Relaxed crystal structures

K2NdP5O15 (Cc), relaxed in r2SCAN:
{"group": "Cc", "cell": {"a": 8.426, "b": 11.569, "c": 13.31, "beta": 90.7}, "sites": [["K", "4a", 0, 0.1167, 0], ["K", "4a", 0.1748, 0.1946, 0.3039], ["Nd", "4a", 0.1808, 0.4062, 0.8073], ["P", "4a", 0.0149, 0.1056, 0.7319], ["P", "4a", 0.1051, 0.391, 0.5283], ["P", "4a", 0.3604, 0.1269, 0.7154], ["P", "4a", 0.3673, 0.0764, 0.4989], ["P", "4a", 0.3738, 0.3035, 0.0487], ["O", "4a", 0.0168, 0.2276, 0.7676], ["O", "4a", 0.0333, 0.2645, 0.5205], ["O", "4a", 0.1801, 0.4154, 0.4295], ["O", "4a", 0.1942, 0.0584, 0.7239], ["O", "4a", 0.2052, 0.401, 0.6212], ["O", "4a", 0.2042, 0.0495, 0.465], ["O", "4a", 0.2585, 0.2329, 0.1048], ["O", "4a", 0.3239, 0.3648, 0.9557], ["O", "4a", 0.3567, 0.2398, 0.769], ["O", "4a", 0.3679, 0.1571, 0.5982], ["O", "4a", 0.4283, 0.484, 0.2902], ["O", "4a", 0.4467, 0.0372, 0.0424], ["O", "4a", 0.4516, 0.4031, 0.1192], ["O", "4a", 0.474, 0.1368, 0.4271], ["O", "4a", 0.4855, 0.0427, 0.745]]}

Na2NdP5O15 (Cc), relaxed in r2SCAN:
{"group": "Cc", "cell": {"a": 7.909, "b": 11.631, "c": 12.858, "beta": 91.63}, "sites": [["Na", "4a", 0, 0.1506, 0], ["Na", "4a", 0.1755, 0.2094, 0.3046], ["Nd", "4a", 0.1769, 0.3821, 0.8047], ["P", "4a", 0.0261, 0.0804, 0.7467], ["P", "4a", 0.1173, 0.3644, 0.5185], ["P", "4a", 0.3846, 0.1159, 0.7072], ["P", "4a", 0.344, 0.0519, 0.4887], ["P", "4a", 0.3529, 0.3041, 0.0667], ["O", "4a", 0.0295, 0.1925, 0.8038], ["O", "4a", 0.0087, 0.2489, 0.5049], ["O", "4a", 0.2182, 0.3756, 0.4234], ["O", "4a", 0.2167, 0.0421, 0.7256], ["O", "4a", 0.2108, 0.362, 0.6209], ["O", "4a", 0.1732, 0.0022, 0.4836], ["O", "4a", 0.2715, 0.2194, 0.1353], ["O", "4a", 0.2459, 0.3606, 0.984], ["O", "4a", 0.3835, 0.2269, 0.7654], ["O", "4a", 0.3685, 0.1425, 0.5849], ["O", "4a", 0.4449, 0.5227, 0.2921], ["O", "4a", 0.4763, 0.0418, 0.0248], ["O", "4a", 0.4447, 0.4041, 0.1327], ["O", "4a", 0.4056, 0.1154, 0.3957], ["O", "4a", 0.5315, 0.0393, 0.7292]]}

Rb2NdAs5O15 (Cc), relaxed in r2SCAN:
{"group": "Cc", "cell": {"a": 8.893, "b": 12.067, "c": 13.958, "beta": 90.14}, "sites": [["Rb", "4a", 0, 0.1188, 0], ["Rb", "4a", 0.1651, 0.2015, 0.3038], ["Nd", "4a", 0.1776, 0.4067, 0.8092], ["As", "4a", 0.0064, 0.1049, 0.7326], ["As", "4a", 0.1061, 0.394, 0.5349], ["As", "4a", 0.3561, 0.1261, 0.7203], ["As", "4a", 0.3642, 0.0771, 0.4976], ["As", "4a", 0.3692, 0.3058, 0.0455], ["O", "4a", 0.0135, 0.2361, 0.7636], ["O", "4a", 0.0433, 0.2582, 0.5223], ["O", "4a", 0.1805, 0.4232, 0.4303], ["O", "4a", 0.1893, 0.0472, 0.7272], ["O", "4a", 0.2085, 0.405, 0.6326], ["O", "4a", 0.1981, 0.0493, 0.4557], ["O", "4a", 0.2453, 0.2354, 0.1059], ["O", "4a", 0.3251, 0.3672, 0.9452], ["O", "4a", 0.3453, 0.2441, 0.7783], ["O", "4a", 0.361, 0.1653, 0.599], ["O", "4a", 0.41, 0.4839, 0.297], ["O", "4a", 0.432, 0.0424, 0.0528], ["O", "4a", 0.4463, 0.4148, 0.1151], ["O", "4a", 0.4861, 0.138, 0.4261], ["O", "4a", 0.4926, 0.042, 0.751]]}

K2NdAs5O15 (Cc), relaxed in r2SCAN:
{"group": "Cc", "cell": {"a": 8.676, "b": 12.047, "c": 13.732, "beta": 90.11}, "sites": [["K", "4a", 0, 0.1358, 0], ["K", "4a", 0.1629, 0.1941, 0.3029], ["Nd", "4a", 0.1774, 0.3986, 0.7981], ["As", "4a", 0.0143, 0.0905, 0.7303], ["As", "4a", 0.1103, 0.3843, 0.5199], ["As", "4a", 0.3701, 0.1243, 0.7067], ["As", "4a", 0.3496, 0.0664, 0.4843], ["As", "4a", 0.3576, 0.3041, 0.0482], ["O", "4a", 0.0201, 0.218, 0.7723], ["O", "4a", 0.0313, 0.2518, 0.5034], ["O", "4a", 0.1945, 0.412, 0.4159], ["O", "4a", 0.2044, 0.0396, 0.7157], ["O", "4a", 0.2123, 0.386, 0.6208], ["O", "4a", 0.1747, 0.0318, 0.4553], ["O", "4a", 0.2523, 0.2256, 0.1183], ["O", "4a", 0.2734, 0.3593, 0.9534], ["O", "4a", 0.359, 0.241, 0.768], ["O", "4a", 0.3634, 0.1618, 0.5826], ["O", "4a", 0.4269, 0.5101, 0.2889], ["O", "4a", 0.4379, 0.0459, 0.0405], ["O", "4a", 0.4401, 0.4169, 0.112], ["O", "4a", 0.4513, 0.1262, 0.3981], ["O", "4a", 0.5177, 0.0447, 0.7317]]}

Rb2NdP5O15 (Cc), relaxed in r2SCAN:
{"group": "Cc", "cell": {"a": 8.564, "b": 11.698, "c": 13.34, "beta": 90.26}, "sites": [["Rb", "4a", 0, 0.1177, 0], ["Rb", "4a", 0.1681, 0.1983, 0.3018], ["Nd", "4a", 0.1755, 0.4063, 0.8092], ["P", "4a", 0.0077, 0.1081, 0.7298], ["P", "4a", 0.0991, 0.3936, 0.5301], ["P", "4a", 0.3492, 0.124, 0.7201], ["P", "4a", 0.3694, 0.0773, 0.503], ["P", "4a", 0.3783, 0.304, 0.0434], ["O", "4a", 0.0103, 0.2283, 0.7667], ["O", "4a", 0.033, 0.2677, 0.5173], ["O", "4a", 0.1739, 0.4232, 0.4327], ["O", "4a", 0.1835, 0.0583, 0.7255], ["O", "4a", 0.1949, 0.4014, 0.6238], ["O", "4a", 0.2103, 0.0541, 0.4662], ["O", "4a", 0.2601, 0.2365, 0.0977], ["O", "4a", 0.3366, 0.3665, 0.9502], ["O", "4a", 0.3419, 0.2361, 0.7726], ["O", "4a", 0.3656, 0.1543, 0.6034], ["O", "4a", 0.4148, 0.4795, 0.285], ["O", "4a", 0.4414, 0.0378, 0.0457], ["O", "4a", 0.4555, 0.3998, 0.1156], ["O", "4a", 0.4814, 0.1366, 0.4346], ["O", "4a", 0.4698, 0.0397, 0.752]]}

Cs2NdP5O15 (Cc), relaxed in r2SCAN:
{"group": "Cc", "cell": {"a": 8.733, "b": 11.925, "c": 13.349, "beta": 89.8}, "sites": [["Cs", "4a", 0, 0.1176, 0], ["Cs", "4a", 0.1624, 0.1999, 0.2957], ["Nd", "4a", 0.1718, 0.4061, 0.8104], ["P", "4a", 0.0025, 0.1117, 0.7262], ["P", "4a", 0.0919, 0.3965, 0.5304], ["P", "4a", 0.339, 0.1212, 0.7244], ["P", "4a", 0.3721, 0.078, 0.5065], ["P", "4a", 0.3848, 0.3036, 0.0357], ["O", "4a", 0.0064, 0.2287, 0.7654], ["O", "4a", 0.0317, 0.2728, 0.5101], ["O", "4a", 0.1686, 0.4322, 0.4356], ["O", "4a", 0.1739, 0.0595, 0.7252], ["O", "4a", 0.1812, 0.4002, 0.6258], ["O", "4a", 0.2159, 0.0607, 0.4689], ["O", "4a", 0.2639, 0.2402, 0.088], ["O", "4a", 0.3503, 0.368, 0.943], ["O", "4a", 0.3272, 0.2319, 0.7756], ["O", "4a", 0.368, 0.1508, 0.6084], ["O", "4a", 0.4026, 0.4734, 0.2764], ["O", "4a", 0.4353, 0.0385, 0.047], ["O", "4a", 0.4631, 0.3931, 0.1102], ["O", "4a", 0.4874, 0.1339, 0.4399], ["O", "4a", 0.4535, 0.0373, 0.7593]]}

Rb2DyP5O15 (Cc), relaxed in r2SCAN:
{"group": "Cc", "cell": {"a": 8.436, "b": 11.601, "c": 13.115, "beta": 90.11}, "sites": [["Rb", "4a", 0, 0.1194, 0], ["Rb", "4a", 0.1626, 0.2019, 0.302], ["Dy", "4a", 0.1736, 0.4057, 0.8121], ["P", "4a", 0.0004, 0.1053, 0.7315], ["P", "4a", 0.0971, 0.3932, 0.5347], ["P", "4a", 0.3458, 0.1232, 0.7243], ["P", "4a", 0.3683, 0.0773, 0.5036], ["P", "4a", 0.3739, 0.3058, 0.0423], ["O", "4a", 0.0034, 0.2265, 0.769], ["O", "4a", 0.0321, 0.2662, 0.5183], ["O", "4a", 0.1759, 0.4257, 0.4372], ["O", "4a", 0.179, 0.0545, 0.7282], ["O", "4a", 0.1892, 0.3998, 0.6321], ["O", "4a", 0.2073, 0.0563, 0.4648], ["O", "4a", 0.2532, 0.2385, 0.0976], ["O", "4a", 0.3329, 0.3667, 0.9463], ["O", "4a", 0.3325, 0.2363, 0.7773], ["O", "4a", 0.3644, 0.1551, 0.6057], ["O", "4a", 0.4034, 0.483, 0.286], ["O", "4a", 0.4352, 0.0395, 0.0489], ["O", "4a", 0.45, 0.4035, 0.1149], ["O", "4a", 0.486, 0.1341, 0.4345], ["O", "4a", 0.4707, 0.0403, 0.7575]]}
